Relaxed structures from a DFT study of a C dangling bond (backed by three C, a C on a Si site of the top layer) near the interface of SiO2 on the polar faces of 4H-SiC (model 4)

They can include metastable forms and reference structures, such as a clean host or a free molecule. Learned potentials proposed many of the starting structures, and made any amorphous part.

A reaction's end (C92H10NO62Si118, net moment 1 μB), relaxed in r2SCAN:
283
Lattice="11.0972 0 0 -0.4268 11.089 0 -0.2095 -0.4619 25.8273" pbc="T T T"
C 8.885 4.11 0.641
C 10.212 9.209 0.551
C 1.645 0.386 0.7
C 9.738 1.116 0.709
C 6.713 1.909 0.681
C 0.763 3.322 0.698
C 7.175 9.961 0.681
C 4.179 10.658 0.732
C 3.77 2.567 0.818
C 5.921 4.709 0.801
C 2.947 5.526 0.766
C -0.045 6.271 0.75
C 8.046 7.026 0.783
C 5.071 7.73 0.814
C 2.18 8.552 0.756
Si 6.314 0.146 1.252
Si 0.351 1.601 1.333
Si 8.451 2.363 1.292
Si 2.48 3.81 1.344
Si 10.595 4.561 1.332
Si 1.679 6.779 1.294
Si 9.77 7.513 1.301
Si 0.804 9.74 1.303
Si 8.92 10.453 1.252
Si 3.349 0.835 1.366
Si 7.628 5.297 1.364
Si 4.645 6 1.352
Si 6.771 8.232 1.372
Si 5.446 3.05 1.508
Si 3.841 8.963 1.504
C 6.35 0.123 3.188
C 0.366 1.592 3.222
C 8.473 2.342 3.204
C 2.493 3.806 3.243
C 10.605 4.551 3.225
C 1.664 6.783 3.208
C 9.767 7.518 3.208
C 0.797 9.719 3.205
C 8.914 10.456 3.174
C 3.357 0.84 3.254
C 5.48 3.054 3.339
C 7.627 5.288 3.252
C 4.659 6.011 3.252
C 6.779 8.251 3.255
C 3.812 8.979 3.337
Si 9.753 1.098 3.831
Si -0.051 6.284 3.836
Si 10.186 9.232 3.839
Si 7.204 9.98 3.838
Si 1.644 0.356 3.855
Si 6.782 1.827 3.877
Si 3.762 2.567 3.899
Si 0.786 3.318 3.857
Si 8.906 4.056 3.863
Si 5.928 4.793 3.9
Si 2.935 5.535 3.852
Si 8.065 7.018 3.863
Si 5.089 7.737 3.903
Si 2.078 8.491 3.871
Si 4.231 10.72 3.884
C 1.649 0.359 5.742
C 9.755 1.098 5.729
C 0.789 3.315 5.741
C 2.934 5.536 5.738
C -0.055 6.277 5.729
C 8.059 7.013 5.75
C 10.186 9.236 5.731
C 7.204 9.979 5.736
C 6.783 1.832 5.764
C 3.779 2.571 5.771
C 8.908 4.05 5.75
C 5.93 4.793 5.774
C 5.079 7.748 5.774
C 2.075 8.495 5.751
C 4.227 10.718 5.764
Si 8.058 0.604 6.393
Si 5.074 1.345 6.402
Si 2.069 2.089 6.381
Si 10.184 2.818 6.384
Si 7.209 3.558 6.4
Si 4.214 4.301 6.379
Si 1.224 5.042 6.362
Si 9.337 5.777 6.375
Si 6.352 6.517 6.399
Si 3.363 7.259 6.377
Si 0.367 8.002 6.372
Si 8.479 8.744 6.372
Si 5.504 9.481 6.395
Si 2.512 10.222 6.378
Si 10.609 10.961 6.369
C 1.227 5.042 8.246
C -0.058 -0.121 8.261
C 8.056 0.605 8.29
C 5.077 1.341 8.296
C 2.076 2.098 8.264
C 10.186 2.817 8.288
C 7.211 3.558 8.298
C 4.22 4.296 8.258
C 9.333 5.775 8.267
C 6.341 6.517 8.283
C 3.365 7.257 8.262
C 0.367 8.004 8.264
C 8.474 8.742 8.265
C 5.503 9.482 8.296
C 2.515 10.223 8.267
Si 1.658 0.374 8.873
Si 9.755 1.091 8.926
Si 6.782 1.837 8.934
Si 3.79 2.576 8.884
Si 0.796 3.33 8.899
Si 8.92 4.054 8.926
Si 5.919 4.787 8.903
Si 2.939 5.523 8.867
Si -0.052 6.266 8.874
Si 8.046 7.01 8.884
Si 5.065 7.756 8.911
Si 2.088 8.49 8.875
Si 10.179 9.246 8.878
Si 7.211 9.976 8.929
Si 4.218 10.705 8.927
C 1.663 0.383 10.738
C 2.946 5.51 10.734
C -0.046 6.265 10.746
C 2.092 8.482 10.748
C 9.748 1.089 10.83
C 6.784 1.839 10.834
C 3.794 2.569 10.757
C 0.796 3.339 10.792
C 8.924 4.059 10.831
C 5.913 4.782 10.788
C 8.039 7.008 10.753
C 5.062 7.76 10.807
C 10.182 9.25 10.752
C 7.213 9.98 10.834
C 4.218 10.701 10.838
Si 1.673 6.741 11.345
Si 9.765 7.507 11.318
Si 0.812 9.736 11.317
Si 3.362 0.87 11.414
Si 0.368 1.603 11.386
Si 5.475 3.055 11.434
Si 2.526 3.787 11.395
Si 7.616 5.282 11.413
Si 4.63 6.024 11.391
Si 6.782 8.252 11.425
Si 6.358 0.118 11.48
Si 8.489 2.34 11.493
Si 10.63 4.579 11.483
Si 3.764 8.972 11.471
Si 8.922 10.447 11.514
C 9.759 7.503 13.135
C 0.855 9.764 13.139
C 0.359 1.608 13.226
C 1.715 6.68 13.19
C 2.66 3.65 13.317
C 7.575 5.268 13.298
C 4.612 6.031 13.266
C 6.79 8.249 13.316
C 6.356 0.125 13.386
C 3.396 1.042 13.365
C 8.468 2.356 13.419
C 5.291 3.001 13.379
C 10.663 4.601 13.481
C 3.743 8.981 13.452
C 8.937 10.421 13.548
C 3.776 2.568 13.614
Si 1.628 0.374 13.812
Si 8.109 7.014 13.813
Si 0.865 3.265 13.942
Si 5.818 4.773 13.9
Si 2.95 5.45 13.881
Si 0.013 6.471 13.924
Si 5.1 7.714 13.923
Si 1.909 8.419 13.91
Si 10.363 9.104 13.926
Si 9.815 1.121 14.037
Si 6.739 1.863 14.026
Si 8.879 4.107 14.023
Si 4.193 10.764 13.969
Si 7.154 9.944 14.063
C 0.393 8.015 15.135
O 1.311 0.204 15.409
O 8.438 6.994 15.427
O 5.669 4.91 15.532
O 2.844 5.428 15.523
O 5.385 7.518 15.54
O 10.143 1.283 15.623
O 0.893 3.022 15.566
O 8.629 4.366 15.649
O 4.241 10.696 15.621
O 6.921 1.954 15.663
O 6.763 9.88 15.695
H 3.191 1.956 16.073
Si 0.645 1.506 16.22
H 0.393 8.087 16.215
Si 8.478 5.763 16.485
Si 5.636 6.226 16.501
Si 5.452 10.237 16.614
N 2.579 1.691 16.843
Si 2.921 5.557 17.128
H 2.954 0.83 17.226
Si 6.733 1.883 17.266
O 7.065 6.036 17.297
O 9.806 5.784 17.396
H 2.633 2.432 17.529
O 1.466 6.16 17.531
O 4.334 6.312 17.474
O 6.232 0.391 17.579
O 5.534 2.912 17.627
O 0.276 1.395 17.787
O 4.853 9.223 17.755
O 3.22 4.201 17.987
Si -0.005 6.25 18.235
O 8.004 2.05 18.276
O -0.338 7.799 18.599
Si 4.513 3.51 18.72
Si 0.163 0.889 19.285
Si 4.572 9.661 19.305
O 10.435 10.394 19.279
O 3.93 -0.204 19.416
O 3.775 2.354 19.539
O 0.079 5.263 19.54
O 5.427 4.389 19.731
Si -0.038 8.967 19.677
Si 8.485 1.995 19.843
O 1.565 9.067 19.809
O 10.099 1.813 19.952
O 5.956 10.022 19.997
O 1.59 0.999 20.062
Si 3.202 1.013 20.196
O 2.259 6.517 20.232
O 4.012 8.428 20.201
O 7.921 3.405 20.456
Si 2.521 8.066 20.647
O 7.925 0.776 20.769
Si 1.111 5.478 20.751
Si 6.442 3.909 20.917
O 8.244 9.274 20.951
O 10.568 8.453 21.133
Si 7.056 10.349 21.094
O 1.858 4.18 21.382
O 5.779 2.6 21.591
O 8.549 6.744 21.743
O 3.63 1.078 21.766
Si 9.132 8.253 21.82
O 6.516 5.133 21.96
O 0.415 6.169 22.039
O 2.146 8.226 22.23
Si 4.56 2.155 22.532
O 6.531 10.066 22.604
Si 7.486 6.107 22.794
Si 2.449 4.382 22.9
O 3.778 3.5 22.98
Si 1.395 7.027 23.044
O 2.626 5.959 23.313
O 6.633 7.378 23.415
O 9.165 8.561 23.425
Si 6.238 8.948 23.744
O 5.206 1.526 23.885
O 8.258 5.178 23.914
O 4.631 9.022 23.945
O 7.648 2.55 24.036
O 2.967 -0.35 24.133
O 1.009 1.433 24.097
O 10.114 3.229 24.085
O 1.446 3.94 24.06
O -0.027 10.06 24.066
O 0.319 7.465 24.174
Si 10.368 8.681 24.517
Si 8.655 3.72 24.58
Si 1.471 0.001 24.672
Si 0.472 2.842 24.68
Si 6.272 2.269 24.857
Si 3.461 9.621 24.87
O 7.029 9.49 25.053
O 5.742 3.83 25.21
O 2.446 8.324 25.192
H 9.532 0.663 25.436
H 2.775 5.075 25.503
H -0.26 5.792 25.483
H 7.8 6.566 25.521
H 4.802 7.273 25.549
H 3.626 2.117 25.552

A reaction's end (C92H10NO62Si118, net moment 1 μB), relaxed in r2SCAN:
283
Lattice="11.0972 0 0 -0.4268 11.089 0 -0.2095 -0.4619 25.8273" pbc="T T T"
C 8.887 4.118 0.643
C 10.215 9.213 0.551
C 1.648 0.391 0.708
C 9.74 1.121 0.716
C 6.715 1.916 0.686
C 0.764 3.328 0.709
C 7.178 9.963 0.679
C 4.182 10.663 0.739
C 3.771 2.573 0.827
C 5.923 4.714 0.81
C 2.949 5.532 0.775
C -0.041 6.277 0.757
C 8.048 7.03 0.788
C 5.072 7.734 0.822
C 2.184 8.558 0.762
Si 6.317 0.15 1.256
Si 0.353 1.606 1.344
Si 8.454 2.369 1.298
Si 10.596 4.568 1.341
Si 1.682 6.785 1.304
Si 9.772 7.518 1.307
Si 0.807 9.745 1.309
Si 8.922 10.457 1.256
Si 3.351 0.84 1.375
Si 2.482 3.815 1.355
Si 7.63 5.303 1.372
Si 4.646 6.005 1.362
Si 6.772 8.237 1.379
Si 5.447 3.055 1.516
Si 3.843 8.969 1.513
C 6.352 0.126 3.194
C 0.367 1.597 3.233
C 8.474 2.347 3.21
C 10.606 4.556 3.234
C 1.665 6.788 3.218
C 9.769 7.523 3.215
C 0.799 9.724 3.213
C 8.915 10.459 3.18
C 3.357 0.845 3.264
C 5.48 3.058 3.348
C 2.493 3.811 3.254
C 7.628 5.292 3.261
C 4.659 6.016 3.263
C 6.779 8.255 3.263
C 3.812 8.984 3.346
Si 9.754 1.102 3.84
Si -0.049 6.29 3.848
Si 10.188 9.237 3.849
Si 7.206 9.984 3.846
Si 1.645 0.36 3.867
Si 6.783 1.831 3.884
Si 3.761 2.572 3.911
Si 0.786 3.323 3.87
Si 8.907 4.06 3.873
Si 5.928 4.796 3.91
Si 2.935 5.541 3.865
Si 8.066 7.023 3.872
Si 5.088 7.741 3.913
Si 2.079 8.496 3.883
Si 4.231 10.724 3.894
C 9.756 1.101 5.74
C -0.053 6.282 5.741
C 10.187 9.24 5.742
C 7.205 9.982 5.745
C 1.648 0.362 5.755
C 6.784 1.835 5.771
C 3.776 2.576 5.784
C 0.79 3.318 5.755
C 8.909 4.054 5.76
C 5.927 4.797 5.782
C 2.932 5.541 5.752
C 8.06 7.018 5.759
C 5.077 7.752 5.785
C 2.074 8.5 5.764
C 4.225 10.722 5.775
Si 8.059 0.607 6.401
Si 5.074 1.351 6.41
Si 2.067 2.09 6.398
Si 10.185 2.821 6.396
Si 7.208 3.562 6.407
Si 4.211 4.307 6.393
Si 1.223 5.045 6.378
Si 9.339 5.782 6.386
Si 6.352 6.521 6.406
Si 3.358 7.264 6.396
Si 0.367 8.007 6.39
Si 8.482 8.748 6.384
Si 5.503 9.485 6.404
Si 2.509 10.225 6.396
Si 10.61 10.963 6.385
C -0.058 -0.119 8.28
C 8.056 0.609 8.3
C 5.075 1.349 8.301
C 2.072 2.095 8.286
C 10.186 2.819 8.301
C 7.209 3.563 8.303
C 4.213 4.303 8.275
C 1.224 5.042 8.265
C 9.335 5.779 8.277
C 6.34 6.519 8.286
C 3.357 7.263 8.283
C 0.367 8.007 8.285
C 8.479 8.746 8.278
C 5.5 9.486 8.301
C 2.51 10.225 8.287
Si 1.655 0.37 8.906
Si 9.755 1.093 8.939
Si 6.781 1.842 8.936
Si 3.786 2.58 8.894
Si 0.794 3.33 8.92
Si 8.919 4.059 8.932
Si 5.916 4.792 8.909
Si 2.93 5.53 8.894
Si -0.051 6.269 8.896
Si 8.045 7.013 8.889
Si 5.063 7.758 8.916
Si 2.082 8.497 8.915
Si 10.185 9.249 8.907
Si 7.21 9.976 8.933
Si 4.215 10.712 8.934
C 1.659 0.377 10.783
C 9.747 1.089 10.845
C 6.781 1.845 10.835
C 3.789 2.575 10.768
C 0.793 3.335 10.822
C 8.922 4.063 10.837
C 5.907 4.783 10.796
C 2.93 5.517 10.768
C -0.045 6.268 10.769
C 8.036 7.009 10.754
C 5.061 7.758 10.798
C 2.089 8.494 10.794
C 10.192 9.253 10.786
C 7.21 9.978 10.832
C 4.214 10.713 10.832
Si 9.761 7.508 11.33
Si 3.364 0.875 11.423
Si 0.366 1.598 11.417
Si 5.468 3.057 11.431
Si 2.524 3.788 11.415
Si 7.612 5.287 11.41
Si 4.622 6.032 11.393
Si 1.663 6.762 11.408
Si 6.774 8.248 11.423
Si 0.818 9.733 11.416
Si 6.355 0.117 11.469
Si 8.486 2.344 11.484
Si 10.626 4.583 11.499
Si 3.783 8.98 11.491
Si 8.914 10.441 11.52
C 9.743 7.497 13.135
C 0.347 1.602 13.278
C 2.64 3.659 13.331
C 7.569 5.268 13.296
C 4.602 6.036 13.266
C 1.69 6.697 13.259
C 6.792 8.239 13.311
C 0.853 9.78 13.271
C 6.363 0.133 13.369
C 3.402 1.028 13.35
C 8.465 2.359 13.413
C 5.31 3.009 13.362
C 3.807 8.997 13.394
C 10.642 4.595 13.494
C 8.91 10.414 13.533
C 3.78 2.562 13.77
Si 8.102 7.015 13.816
Si 1.657 0.395 13.879
Si 0.836 3.281 13.947
Si 5.819 4.793 13.877
Si 2.929 5.481 13.886
Si 5.093 7.729 13.909
Si 4.213 10.731 13.93
Si 9.771 1.095 13.992
Si 6.748 1.854 13.996
Si 8.866 4.109 14.018
Si -0.022 6.485 13.98
Si 10.329 9.076 13.986
Si 7.139 9.934 14.043
Si 1.915 8.418 14.149
C 0.206 7.959 15.207
N 3.778 2.559 15.307
O 8.37 6.967 15.437
O 1.517 0.482 15.54
O 5.619 4.874 15.524
O 2.833 5.355 15.527
O 5.372 7.494 15.531
O 10.037 1.214 15.635
O 6.883 1.95 15.641
O 0.902 3.015 15.613
O 8.604 4.339 15.648
O 4.254 10.761 15.597
H 4.063 1.641 15.668
H 2.837 2.766 15.666
H 4.42 3.269 15.678
O 6.742 9.866 15.675
Si 0.44 1.533 16.181
H 0.272 8.038 16.281
Si 8.44 5.737 16.487
Si 5.598 6.209 16.498
Si 5.439 10.229 16.598
Si 2.885 5.528 17.129
Si 6.733 1.858 17.247
O 7.019 5.986 17.297
O 9.754 5.739 17.419
O 1.427 6.112 17.53
O 4.296 6.288 17.474
O 6.255 0.366 17.574
O 5.507 2.861 17.602
O 4.835 9.215 17.731
O 0.551 1.475 17.77
O 3.202 4.124 17.9
O 8.02 2.051 18.217
Si -0.046 6.215 18.234
O -0.378 7.763 18.597
Si 4.464 3.455 18.69
O 10.485 10.392 19.14
Si 0.229 0.882 19.237
Si 4.567 9.626 19.292
O 3.933 -0.247 19.452
O 3.733 2.303 19.503
O 0.048 5.236 19.545
Si -0.03 8.962 19.622
O 5.394 4.335 19.695
O 1.574 9.018 19.744
O 10.112 1.787 19.828
Si 8.494 1.978 19.788
O 5.956 9.985 19.982
O 1.581 0.943 20.127
Si 3.199 0.974 20.204
O 2.249 6.473 20.215
O 4.017 8.372 20.165
O 7.917 3.383 20.399
Si 2.52 8.028 20.608
O 7.935 0.76 20.713
Si 1.085 5.46 20.749
Si 6.44 3.896 20.874
O 8.251 9.276 20.929
O 10.58 8.514 21.104
Si 7.054 10.339 21.071
O 1.816 4.162 21.396
O 5.793 2.6 21.587
O 8.58 6.756 21.728
O 3.645 1.079 21.768
Si 9.153 8.27 21.802
O 6.545 5.144 21.89
O 0.396 6.187 22.021
O 2.145 8.219 22.189
Si 4.569 2.163 22.527
O 6.54 10.071 22.589
Si 7.499 6.112 22.758
Si 2.442 4.379 22.898
O 3.783 3.513 22.954
Si 1.389 7.034 23.02
O 2.614 5.962 23.291
O 6.64 7.382 23.378
O 9.181 8.577 23.407
Si 6.246 8.951 23.732
O 5.207 1.542 23.887
O 8.25 5.178 23.891
O 4.639 9.031 23.945
O 7.653 2.554 24.042
O 2.972 -0.346 24.139
O 1.012 1.441 24.106
O 10.121 3.245 24.09
O 1.462 3.942 24.079
O -0.022 10.071 24.072
O 0.328 7.478 24.162
Si 10.374 8.69 24.514
Si 8.657 3.73 24.58
Si 1.477 0.009 24.68
Si 0.476 2.849 24.691
Si 6.275 2.278 24.863
Si 3.468 9.625 24.876
O 7.037 9.477 25.048
O 5.745 3.838 25.217
O 2.453 8.328 25.198
H 9.537 0.67 25.443
H 2.776 5.079 25.512
H -0.254 5.799 25.49
H 7.8 6.568 25.524
H 3.626 2.122 25.561
H 4.803 7.277 25.557

A reaction's end (C92H10NO62Si118, net moment 1 μB), relaxed in r2SCAN:
283
Lattice="11.0972 0 0 -0.4268 11.089 0 -0.2095 -0.4619 25.8273" pbc="T T T"
C 8.887 4.119 0.643
C 10.216 9.213 0.553
C 1.647 0.392 0.707
C 9.74 1.122 0.715
C 6.715 1.917 0.686
C 0.764 3.328 0.709
C 7.178 9.963 0.678
C 4.183 10.664 0.738
C 3.771 2.573 0.826
C 5.924 4.715 0.809
C 2.949 5.532 0.775
C -0.042 6.278 0.757
C 8.048 7.031 0.786
C 5.072 7.735 0.822
C 2.184 8.559 0.762
Si 6.317 0.151 1.253
Si 0.353 1.606 1.341
Si 8.453 2.371 1.296
Si 10.596 4.568 1.339
Si 1.682 6.786 1.302
Si 9.771 7.519 1.306
Si 0.807 9.746 1.308
Si 8.921 10.458 1.254
Si 3.351 0.84 1.373
Si 2.481 3.816 1.353
Si 7.63 5.303 1.371
Si 4.647 6.005 1.36
Si 6.772 8.238 1.377
Si 5.447 3.056 1.514
Si 3.844 8.97 1.511
C 6.351 0.128 3.193
C 0.365 1.597 3.231
C 8.473 2.349 3.209
C 10.605 4.557 3.233
C 1.664 6.789 3.217
C 9.767 7.523 3.214
C 0.797 9.725 3.212
C 8.914 10.461 3.179
C 3.357 0.845 3.262
C 5.479 3.059 3.347
C 2.492 3.812 3.252
C 7.627 5.293 3.26
C 4.658 6.017 3.262
C 6.778 8.256 3.261
C 3.812 8.985 3.345
Si 9.752 1.103 3.837
Si -0.051 6.29 3.844
Si 10.186 9.238 3.846
Si 7.204 9.985 3.843
Si 1.644 0.361 3.863
Si 6.782 1.832 3.882
Si 3.761 2.572 3.908
Si 0.785 3.324 3.866
Si 8.906 4.061 3.87
Si 5.927 4.798 3.908
Si 2.934 5.541 3.862
Si 8.064 7.024 3.869
Si 5.087 7.742 3.911
Si 2.078 8.497 3.88
Si 4.231 10.726 3.891
C 9.752 1.102 5.738
C 2.931 5.541 5.749
C -0.057 6.282 5.738
C 10.184 9.242 5.739
C 7.201 9.984 5.744
C 1.646 0.364 5.752
C 6.781 1.836 5.771
C 3.776 2.576 5.781
C 0.787 3.319 5.751
C 8.906 4.055 5.759
C 5.926 4.798 5.782
C 8.056 7.019 5.758
C 5.075 7.753 5.784
C 2.072 8.501 5.761
C 4.224 10.723 5.773
Si 8.056 0.608 6.4
Si 5.071 1.35 6.41
Si 2.066 2.093 6.393
Si 10.182 2.823 6.394
Si 7.206 3.562 6.407
Si 4.211 4.306 6.389
Si 1.22 5.046 6.373
Si 9.334 5.782 6.382
Si 6.349 6.522 6.406
Si 3.358 7.265 6.389
Si 0.364 8.008 6.382
Si 8.477 8.749 6.38
Si 5.5 9.486 6.402
Si 2.508 10.228 6.389
Si 10.607 10.966 6.379
C -0.062 -0.117 8.274
C 8.052 0.609 8.299
C 5.071 1.346 8.305
C 2.07 2.102 8.279
C 10.182 2.821 8.299
C 7.206 3.562 8.304
C 4.214 4.301 8.269
C 1.22 5.045 8.259
C 9.328 5.78 8.275
C 6.336 6.522 8.29
C 3.356 7.263 8.277
C 0.362 8.008 8.276
C 8.472 8.747 8.275
C 5.497 9.486 8.303
C 2.508 10.229 8.281
Si 1.652 0.38 8.893
Si 9.751 1.095 8.937
Si 6.777 1.841 8.939
Si 3.784 2.582 8.898
Si 0.79 3.333 8.917
Si 8.914 4.059 8.932
Si 5.914 4.791 8.909
Si 2.931 5.526 8.882
Si -0.059 6.27 8.885
Si 8.041 7.015 8.891
Si 5.059 7.761 8.917
Si 2.079 8.498 8.892
Si 10.178 9.251 8.893
Si 7.206 9.978 8.934
Si 4.212 10.71 8.936
C 2.933 5.511 10.749
C 1.656 0.392 10.763
C 9.743 1.091 10.844
C 6.776 1.842 10.836
C 3.787 2.576 10.771
C 0.788 3.34 10.815
C 8.917 4.064 10.838
C 5.906 4.785 10.792
C -0.056 6.269 10.758
C 8.033 7.013 10.76
C 5.053 7.762 10.812
C 2.077 8.494 10.77
C 10.181 9.256 10.772
C 7.205 9.979 10.838
C 4.208 10.704 10.845
Si 9.758 7.512 11.33
Si 3.36 0.879 11.432
Si 0.361 1.607 11.416
Si 5.468 3.059 11.446
Si 2.519 3.786 11.424
Si 7.608 5.288 11.416
Si 4.62 6.024 11.395
Si 1.662 6.747 11.356
Si 6.772 8.251 11.43
Si 0.806 9.754 11.361
Si 6.349 0.119 11.479
Si 8.479 2.345 11.49
Si 10.622 4.583 11.494
Si 3.756 8.972 11.477
Si 8.91 10.445 11.515
C 9.749 7.51 13.148
C 1.695 6.694 13.199
C 0.844 9.8 13.204
C 3.391 1.017 13.348
C 0.34 1.612 13.273
C 2.626 3.664 13.33
C 7.569 5.277 13.3
C 4.599 6.027 13.268
C 6.777 8.243 13.323
C 6.347 0.121 13.382
C 8.46 2.358 13.413
C 5.319 3.011 13.357
C 10.644 4.609 13.495
C 3.734 8.968 13.451
C 8.914 10.411 13.542
C 3.758 2.545 13.835
Si 8.1 7.015 13.824
Si 1.649 0.42 13.879
Si 5.816 4.774 13.889
Si 2.929 5.46 13.882
Si -0.001 6.476 13.938
Si 5.087 7.704 13.929
Si 1.898 8.424 13.932
Si 10.347 9.104 13.944
Si 9.767 1.104 14.005
Si 6.73 1.864 14.01
Si 0.844 3.285 13.98
Si 8.863 4.112 14.024
Si 4.188 10.741 13.957
Si 7.134 9.936 14.066
C 0.378 8.011 15.157
N 3.665 2.498 15.267
O 8.428 6.979 15.439
O 1.427 0.431 15.521
O 5.641 4.899 15.526
O 2.814 5.454 15.519
O 5.363 7.504 15.548
O 10.006 1.19 15.642
O 6.915 1.93 15.645
O 0.762 3.042 15.621
O 8.598 4.348 15.65
O 4.24 10.655 15.607
H 4.064 1.655 15.659
H 4.111 3.29 15.705
O 6.756 9.864 15.698
Si 0.417 1.544 16.18
H 0.379 8.068 16.239
Si 8.449 5.743 16.494
Si 5.6 6.21 16.511
Si 5.438 10.208 16.619
Si 2.886 5.51 17.132
Si 6.725 1.854 17.246
O 7.033 6.018 17.298
H 3.099 0.748 17.373
O 9.77 5.741 17.413
O 1.431 6.107 17.542
O 4.298 6.279 17.48
O 6.217 0.367 17.574
O 5.537 2.885 17.614
O 0.517 1.469 17.77
O 4.843 9.195 17.759
O 3.196 4.127 17.923
O 8.023 2.014 18.215
Si -0.037 6.21 18.246
O -0.365 7.765 18.586
Si 4.467 3.45 18.683
Si 0.229 0.878 19.238
O 10.493 10.384 19.152
Si 4.588 9.603 19.323
O 3.967 -0.269 19.529
O 3.763 2.293 19.516
O 0.041 5.238 19.561
Si -0.016 8.955 19.624
O 5.383 4.34 19.703
O 1.589 9.008 19.744
O 10.109 1.773 19.845
Si 8.491 1.97 19.785
O 5.996 9.941 19.98
O 1.59 0.941 20.116
Si 3.207 0.975 20.215
O 2.246 6.467 20.23
O 4.032 8.347 20.19
O 7.911 3.38 20.384
Si 2.527 8.02 20.619
O 7.923 0.763 20.723
Si 1.084 5.452 20.763
Si 6.436 3.894 20.867
O 8.289 9.298 20.947
O -0.499 8.487 21.101
Si 7.072 10.336 21.078
O 1.819 4.156 21.407
O 5.799 2.599 21.592
O 8.578 6.759 21.723
O 3.623 1.102 21.787
Si 9.169 8.264 21.805
O 6.551 5.138 21.889
O 0.397 6.174 22.041
O 2.143 8.217 22.198
Si 4.571 2.173 22.531
O 6.544 10.064 22.59
Si 7.499 6.11 22.753
Si 2.452 4.381 22.905
O 3.801 3.531 22.965
Si 1.392 7.03 23.03
O 2.619 5.962 23.302
O 6.64 7.377 23.38
O 9.19 8.562 23.412
Si 6.248 8.946 23.731
O 5.208 1.545 23.89
O 8.253 5.181 23.891
O 4.641 9.03 23.947
O 7.658 2.554 24.044
O 2.972 -0.345 24.141
O 1.005 1.437 24.106
O 10.126 3.253 24.09
O 1.476 3.935 24.087
O -0.019 10.066 24.073
O 0.335 7.473 24.175
Si 10.379 8.685 24.518
Si 8.659 3.733 24.577
Si 1.477 0.007 24.679
Si 0.478 2.849 24.69
Si 6.278 2.279 24.861
Si 3.469 9.626 24.875
O 7.04 9.473 25.048
O 5.749 3.84 25.217
O 2.457 8.329 25.2
H 9.537 0.671 25.442
H 2.776 5.081 25.513
H -0.255 5.799 25.49
H 7.8 6.568 25.523
H 3.627 2.123 25.56
H 4.802 7.278 25.556
